Relaxed structures: Ti10Ga6N

In Ti10Ga6N, one Ti atom in 20 (site 1 of 3) was replaced by Mn, Nb or Sn. All runs used one cell of 34 atoms, in which the atoms and the lattice relaxed.

Ti10Ga6N (P-31m), relaxed in PBEsol:
{"group": "P-31m", "cell": {"a": 7.528, "c": 5.19}, "sites": [["Ga", "6k", 0, 0.3992, 0.7443], ["N", "1a", 0, 0, 0], ["Ti", "2c", "1/3", "2/3", 0], ["Ti", "2d", "1/3", "2/3", 0.5], ["Ti", "6k", 0, 0.2288, 0.2389]]}

Ti10Ga6N (P-31m), relaxed in r2SCAN+SOC:
{"group": "P-31m", "cell": {"a": 7.563, "c": 5.259}, "sites": [["Ga", "6k", 0, 0.3995, 0.7443], ["N", "1a", 0, 0, 0], ["Ti", "2c", "1/3", "2/3", 0], ["Ti", "2d", "1/3", "2/3", 0.5], ["Ti", "6k", 0, 0.2297, 0.2377]]}

Ti10Ga6N (P-31m), relaxed in HSE06:
{"group": "P-31m", "cell": {"a": 7.541, "c": 5.267}, "sites": [["Ga", "6k", 0, 0.3991, 0.7441], ["N", "1a", 0, 0, 0], ["Ti", "2c", "1/3", "2/3", 0], ["Ti", "2d", "1/3", "2/3", 0.5], ["Ti", "6k", 0, 0.2293, 0.2358]]}

Mn substituting for Ti (site 1 of 3) in Ti10Ga6N (P-31m), 1 in 20, relaxed in r2SCAN:
{"group": "P312", "cell": {"a": 7.541, "c": 10.39}, "sites": [["Ga", "6l", 0.0008, 0.4006, 0.3695], ["Ga", "6l", 0.0064, 0.4074, 0.8809], ["Mn", "1c", "1/3", "2/3", 0], ["N", "1a", 0, 0, 0], ["N", "1b", 0, 0, 0.5], ["Ti", "1d", "1/3", "2/3", 0.5], ["Ti", "1e", "2/3", "1/3", 0], ["Ti", "1f", "2/3", "1/3", 0.5], ["Ti", "2h", "1/3", "2/3", 0.2406], ["Ti", "2i", "2/3", "1/3", 0.2442], ["Ti", "6l", 0.0009, 0.2308, 0.6199], ["Ti", "6l", 0.2316, 0.0014, 0.1189]]}

Mn substituting for Ti (site 1 of 3) in Ti10Ga6N (P-31m), 1 in 20, relaxed in PBEsol:
{"group": "P312", "cell": {"a": 7.504, "c": 10.266}, "sites": [["Ga", "6l", 0.0003, 0.4002, 0.3697], ["Ga", "6l", 0.007, 0.4071, 0.8809], ["Mn", "1c", "1/3", "2/3", 0], ["N", "1a", 0, 0, 0], ["N", "1b", 0, 0, 0.5], ["Ti", "1d", "1/3", "2/3", 0.5], ["Ti", "1e", "2/3", "1/3", 0], ["Ti", "1f", "2/3", "1/3", 0.5], ["Ti", "2h", "1/3", "2/3", 0.2416], ["Ti", "2i", "2/3", "1/3", 0.243], ["Ti", "6l", 0.0009, 0.2299, 0.6206], ["Ti", "6l", 0.2308, 0.0014, 0.1194]]}

Mn substituting for Ti (site 1 of 3) in Ti10Ga6N (P-31m), 1 in 20, relaxed in HSE06:
{"group": "P312", "cell": {"a": 7.52, "c": 10.397}, "sites": [["Ga", "6l", 0.0013, 0.4004, 0.3691], ["Ga", "6l", 0.006, 0.4077, 0.8813], ["Mn", "1c", "1/3", "2/3", 0], ["N", "1a", 0, 0, 0], ["N", "1b", 0, 0, 0.5], ["Ti", "1d", "1/3", "2/3", 0.5], ["Ti", "1e", "2/3", "1/3", 0], ["Ti", "1f", "2/3", "1/3", 0.5], ["Ti", "2h", "1/3", "2/3", 0.2385], ["Ti", "2i", "2/3", "1/3", 0.2441], ["Ti", "6l", 0.0006, 0.2305, 0.6186], ["Ti", "6l", 0.2308, 0.0011, 0.1189]]}

Nb substituting for Ti (site 1 of 3) in Ti10Ga6N (P-31m), 1 in 20, relaxed in r2SCAN:
{"group": "P312", "cell": {"a": 7.575, "c": 10.515}, "sites": [["Ga", "6l", 0.0013, 0.4003, 0.3721], ["Ga", "6l", 0.3999, 0.0041, 0.8703], ["N", "1a", 0, 0, 0], ["N", "1b", 0, 0, 0.5], ["Nb", "1c", "1/3", "2/3", 0], ["Ti", "1d", "1/3", "2/3", 0.5], ["Ti", "1e", "2/3", "1/3", 0], ["Ti", "1f", "2/3", "1/3", 0.5], ["Ti", "2h", "1/3", "2/3", 0.2463], ["Ti", "2i", "2/3", "1/3", 0.2518], ["Ti", "6l", 0.0018, 0.232, 0.1178], ["Ti", "6l", 0.2298, 0.0002, 0.6188]]}

Nb substituting for Ti (site 1 of 3) in Ti10Ga6N (P-31m), 1 in 20, relaxed in PBEsol:
{"group": "P312", "cell": {"a": 7.537, "c": 10.385}, "sites": [["Ga", "6l", 0.0017, 0.4002, 0.3721], ["Ga", "6l", 0.3997, 0.0045, 0.8703], ["N", "1a", 0, 0, 0], ["N", "1b", 0, 0, 0.5], ["Nb", "1c", "1/3", "2/3", 0], ["Ti", "1d", "1/3", "2/3", 0.5], ["Ti", "1e", "2/3", "1/3", 0], ["Ti", "1f", "2/3", "1/3", 0.5], ["Ti", "2h", "1/3", "2/3", 0.2458], ["Ti", "2i", "2/3", "1/3", 0.2526], ["Ti", "6l", 0.0018, 0.2313, 0.1182], ["Ti", "6l", 0.229, 0.0003, 0.6193]]}

Nb substituting for Ti (site 1 of 3) in Ti10Ga6N (P-31m), 1 in 20, relaxed in HSE06:
{"group": "P312", "cell": {"a": 7.557, "c": 10.514}, "sites": [["Ga", "6l", 0.0014, 0.3999, 0.3722], ["Ga", "6l", 0.3995, 0.004, 0.8704], ["N", "1a", 0, 0, 0], ["N", "1b", 0, 0, 0.5], ["Nb", "1c", "1/3", "2/3", 0], ["Ti", "1d", "1/3", "2/3", 0.5], ["Ti", "1e", "2/3", "1/3", 0], ["Ti", "1f", "2/3", "1/3", 0.5], ["Ti", "2h", "1/3", "2/3", 0.2459], ["Ti", "2i", "2/3", "1/3", 0.2522], ["Ti", "6l", 0.0019, 0.2315, 0.1173], ["Ti", "6l", 0.2291, 0.0004, 0.6182]]}

Sn substituting for Ti (site 1 of 3) in Ti10Ga6N (P-31m), 1 in 20, relaxed in r2SCAN:
{"group": "P312", "cell": {"a": 7.595, "c": 10.54}, "sites": [["Ga", "6l", 0.0007, 0.3992, 0.3724], ["Ga", "6l", 0.4026, 0.0101, 0.8644], ["N", "1a", 0, 0, 0], ["N", "1b", 0, 0, 0.5], ["Sn", "1c", "1/3", "2/3", 0], ["Ti", "1d", "1/3", "2/3", 0.5], ["Ti", "1e", "2/3", "1/3", 0], ["Ti", "1f", "2/3", "1/3", 0.5], ["Ti", "2h", "1/3", "2/3", 0.2541], ["Ti", "2i", "2/3", "1/3", 0.2544], ["Ti", "6l", 0.0011, 0.2301, 0.619], ["Ti", "6l", 0.2302, 0.0009, 0.1178]]}

Sn substituting for Ti (site 1 of 3) in Ti10Ga6N (P-31m), 1 in 20, relaxed in PBEsol:
{"group": "P312", "cell": {"a": 7.554, "c": 10.43}, "sites": [["Ga", "6l", 0.0004, 0.3987, 0.3724], ["Ga", "6l", 0.4026, 0.01, 0.8641], ["N", "1a", 0, 0, 0], ["N", "1b", 0, 0, 0.5], ["Sn", "1c", "1/3", "2/3", 0], ["Ti", "1d", "1/3", "2/3", 0.5], ["Ti", "1e", "2/3", "1/3", 0], ["Ti", "1f", "2/3", "1/3", 0.5], ["Ti", "2h", "1/3", "2/3", 0.2553], ["Ti", "2i", "2/3", "1/3", 0.2545], ["Ti", "6l", 0.0011, 0.2292, 0.6193], ["Ti", "6l", 0.2289, 0.001, 0.1185]]}

Sn substituting for Ti (site 1 of 3) in Ti10Ga6N (P-31m), 1 in 20, relaxed in r2SCAN+SOC:
{"group": "P312", "cell": {"a": 7.593, "c": 10.543}, "sites": [["Ga", "6l", 0.0008, 0.3994, 0.3724], ["Ga", "6l", 0.4027, 0.0102, 0.8645], ["N", "1a", 0, 0, 0], ["N", "1b", 0, 0, 0.5], ["Sn", "1c", "1/3", "2/3", 0], ["Ti", "1d", "1/3", "2/3", 0.5], ["Ti", "1e", "2/3", "1/3", 0], ["Ti", "1f", "2/3", "1/3", 0.5], ["Ti", "2h", "1/3", "2/3", 0.2539], ["Ti", "2i", "2/3", "1/3", 0.2545], ["Ti", "6l", 0.001, 0.23, 0.6191], ["Ti", "6l", 0.23, 0.0009, 0.1179]]}

Sn substituting for Ti (site 1 of 3) in Ti10Ga6N (P-31m), 1 in 20, relaxed in HSE06:
{"group": "P312", "cell": {"a": 7.577, "c": 10.538}, "sites": [["Ga", "6l", 0.0013, 0.3994, 0.3726], ["Ga", "6l", 0.4031, 0.0112, 0.8644], ["N", "1a", 0, 0, 0], ["N", "1b", 0, 0, 0.5], ["Sn", "1c", "1/3", "2/3", 0], ["Ti", "1d", "1/3", "2/3", 0.5], ["Ti", "1e", "2/3", "1/3", 0], ["Ti", "1f", "2/3", "1/3", 0.5], ["Ti", "2h", "1/3", "2/3", 0.2531], ["Ti", "2i", "2/3", "1/3", 0.2554], ["Ti", "6l", 0.0011, 0.2292, 0.6187], ["Ti", "6l", 0.2307, 0.0007, 0.1157]]}
